Relaxed structures: Fm-3m Al(100) on I-42d CuPN2(110)

9 cells of Al(100) on 3 of CuPN2(110), with [01-3] along [1-10]; the film is strained by +3.8% and −2.0% in the plane and −0.7% along its normal. The learned potential PET-MAD placed the film on the substrate, for up to three pairs of terminations. DFT then relaxed up to 6 Å on each side of the interface, with the rest of the substrate held and the rest of the film rigid, and the same atoms of each slab alone.

The interface (Al54Cu36N72P36), relaxed in r2SCAN+rVV10:
198
Lattice="3.9928 4.8645 0 -10.8861 4.8645 0 0 0 43.2" pbc="T T F"
N -3.778 3.248 6.712
N 1.181 3.248 6.712
N -4.745 8.113 6.712
Cu -0.231 2.076 7.004
Cu -6.157 6.941 7.004
Cu -1.198 6.941 7.004
N -6.874 5.206 7.478
N -1.915 5.206 7.478
N 3.045 5.206 7.478
P -8.328 4.457 7.568
P -3.369 4.457 7.568
P 1.591 4.457 7.568
Cu -2.926 2.503 8.515
Cu 2.034 2.503 8.515
N -9.339 5.368 8.509
N -4.38 5.368 8.509
N 0.58 5.368 8.509
Cu -3.893 7.367 8.515
P -5.935 4.859 8.783
P -0.975 4.859 8.783
P 3.985 4.859 8.783
N -6.02 3.24 9.049
N -1.06 3.24 9.049
N -6.987 8.104 9.049
N -0.592 0.812 10.104
N -6.518 5.677 10.104
N -1.558 5.677 10.104
P -5.441 2.437 10.344
P -0.482 2.437 10.344
Cu -8.41 4.848 10.327
Cu -3.45 4.848 10.327
Cu 1.509 4.848 10.327
P -6.408 7.302 10.344
N -3.859 2.829 10.577
N 1.1 2.829 10.577
N -4.826 7.694 10.577
N -6.345 2.841 11.664
N -1.385 2.841 11.664
N -7.312 7.706 11.664
Cu 0 0 11.898
P -2.963 2.432 11.898
P 1.996 2.432 11.898
Cu -5.927 4.864 11.898
Cu -0.967 4.864 11.898
P -3.93 7.297 11.898
N -8.978 5.678 12.164
N -4.018 5.678 12.164
N 0.941 5.678 12.164
N -3.535 3.246 13.205
N 1.425 3.246 13.205
N -4.502 8.111 13.205
Cu -5.443 2.432 13.471
Cu -0.483 2.432 13.471
P -8.406 4.864 13.471
P -3.447 4.864 13.471
P 1.513 4.864 13.471
Cu -6.41 7.297 13.471
N -6.836 5.267 13.738
N -1.877 5.267 13.738
N 3.083 5.267 13.738
N -9.316 5.267 14.778
N -4.356 5.267 14.778
N 0.603 5.267 14.778
P 0 0 15.044
Cu -2.963 2.432 15.044
Cu 1.996 2.432 15.044
P -5.927 4.864 15.044
P -0.967 4.864 15.044
Cu -3.93 7.297 15.044
N -6.015 3.246 15.311
N -1.055 3.246 15.311
N -6.982 8.111 15.311
N -0.572 0.814 16.351
N -6.498 5.678 16.351
N -1.539 5.678 16.351
P -5.443 2.432 16.618
P -0.483 2.432 16.618
Cu -8.406 4.864 16.618
Cu -3.447 4.864 16.618
Cu 1.513 4.864 16.618
P -6.41 7.297 16.618
N -3.873 2.834 16.884
N 1.087 2.834 16.884
N -4.84 7.699 16.884
N -1.393 2.834 17.925
N -7.32 7.699 17.925
N -2.36 7.699 17.925
Cu 0 0 18.191
P -2.963 2.432 18.191
P 1.996 2.432 18.191
Cu -5.927 4.864 18.191
Cu -0.967 4.864 18.191
P -3.93 7.297 18.191
N -8.978 5.678 18.457
N -4.018 5.678 18.457
N 0.941 5.678 18.457
N -3.535 3.246 19.498
N 1.425 3.246 19.498
N -4.502 8.111 19.498
Cu -6.405 7.308 19.739
Cu -1.44 7.273 19.734
Cu -0.479 2.44 19.789
P -8.405 4.867 19.76
P -3.431 4.862 19.759
P 1.503 4.867 19.777
N -0.918 0.42 20.029
N -6.831 5.281 20.009
N -1.856 5.251 20.038
N -9.328 5.28 21.058
N -4.333 5.268 21.062
N 0.609 5.262 21.106
P -5.904 4.858 21.301
P 3.981 4.852 21.333
Cu -3.916 7.288 21.31
Cu -2.974 2.405 21.361
Cu 1.954 2.443 21.385
P -0.961 4.858 21.366
N -5.995 3.233 21.533
N -7.005 8.089 21.55
N -1.077 3.241 21.66
N -6.436 5.639 22.636
N -0.582 0.78 22.667
N -1.569 5.69 22.675
Cu -8.35 4.889 22.801
P -0.472 2.403 22.95
P -5.471 2.466 22.888
Cu -3.368 4.814 22.947
P -6.388 7.274 22.856
Cu 1.559 4.862 23.137
N -4.828 7.72 23.065
N -3.898 2.915 23.174
N 1.073 2.871 23.238
N -6.364 2.946 24.157
N -7.268 7.64 24.169
N -1.412 2.747 24.29
Cu -5.521 4.79 24.548
N -8.985 5.535 24.547
P -8.83 7.144 24.489
P -4.003 7.67 24.514
P -3.081 2.364 24.55
Cu -6.835 9.597 24.582
Cu -1.256 4.845 24.656
N 0.694 5.636 24.752
N -4.283 6.196 25.245
Al -8.718 4.531 26.109
Al -0.741 2.743 26.215
Al -2.727 5.891 26.41
Al 0.27 5.248 26.549
Al -5.628 6.468 26.614
Al -3.448 3.344 26.701
Al 2.037 2.584 26.817
Al -6.138 3.825 26.789
Al 3.166 5.001 26.793
Al -2.164 1.744 28.539
Al -7.44 5.524 28.486
Al -1.019 6.988 28.537
Al -3.901 7.641 28.547
Al -6.654 8.191 28.52
Al -1.608 4.384 28.579
Al -4.462 4.969 28.635
Al 0.686 1.213 28.672
Al 1.196 3.966 28.787
Al -3.349 3.346 30.548
Al -6.21 3.876 30.513
Al -9.045 4.418 30.542
Al -0.511 2.797 30.589
Al 2.979 4.956 30.602
Al 0.074 5.529 30.625
Al -2.761 6.048 30.569
Al -5.654 6.564 30.573
Al -8.465 7.135 30.589
Al 0.676 1.18 32.553
Al -2.186 1.72 32.553
Al -5.049 2.261 32.553
Al 1.241 3.882 32.553
Al -1.621 4.423 32.553
Al -4.484 4.963 32.553
Al -7.347 5.504 32.553
Al -3.919 7.665 32.553
Al -6.782 8.206 32.553
Al -0.473 2.797 34.551
Al -3.336 3.337 34.551
Al -6.199 3.878 34.551
Al -9.062 4.418 34.551
Al 2.954 4.959 34.551
Al 0.091 5.499 34.551
Al -2.771 6.04 34.551
Al -5.634 6.58 34.551
Al -8.497 7.121 34.551
Al 0.674 1.176 36.569
Al -2.189 1.716 36.569
Al 1.239 3.878 36.569
Al -1.624 4.419 36.569
Al -4.487 4.959 36.569
Al -7.349 5.5 36.569
Al -1.059 7.121 36.569
Al -3.922 7.662 36.569
Al -6.784 8.202 36.569

The strained slab of Fm-3m Al(100) alone (Al54), relaxed in r2SCAN+rVV10:
54
Lattice="3.9928 4.8645 0 -10.8861 4.8645 0 0 0 23.04" pbc="T T F"
Al -0.464 2.786 6.501
Al -3.326 3.327 6.501
Al -6.189 3.867 6.501
Al -9.052 4.408 6.501
Al 2.964 4.948 6.501
Al 0.101 5.489 6.501
Al -2.762 6.029 6.501
Al -5.624 6.57 6.501
Al -8.487 7.11 6.501
Al 0.684 1.164 8.519
Al -2.178 1.705 8.519
Al 1.25 3.867 8.519
Al -1.613 4.407 8.519
Al -4.476 4.948 8.519
Al -7.339 5.488 8.519
Al -1.048 7.11 8.519
Al -3.911 7.65 8.519
Al -6.774 8.191 8.519
Al -0.465 2.787 10.516
Al -3.327 3.327 10.516
Al -6.19 3.868 10.516
Al -9.053 4.408 10.516
Al 2.963 4.949 10.516
Al 0.1 5.489 10.516
Al -2.762 6.03 10.516
Al -5.625 6.57 10.516
Al -8.488 7.111 10.516
Al 0.685 1.167 12.523
Al -2.178 1.708 12.523
Al 1.25 3.869 12.523
Al -1.613 4.41 12.523
Al -4.476 4.95 12.523
Al -7.338 5.491 12.523
Al -1.048 7.112 12.523
Al -3.911 7.653 12.523
Al -6.773 8.193 12.523
Al -0.465 2.784 14.521
Al -3.328 3.325 14.521
Al -6.191 3.865 14.521
Al -9.053 4.406 14.521
Al 2.963 4.946 14.521
Al 0.1 5.487 14.521
Al -2.763 6.027 14.521
Al -5.626 6.568 14.521
Al -8.488 7.108 14.521
Al 0.682 1.163 16.539
Al -2.18 1.704 16.539
Al 1.248 3.865 16.539
Al -1.615 4.406 16.539
Al -4.478 4.947 16.539
Al -7.341 5.487 16.539
Al -1.05 7.109 16.539
Al -3.913 7.649 16.539
Al -6.776 8.19 16.539
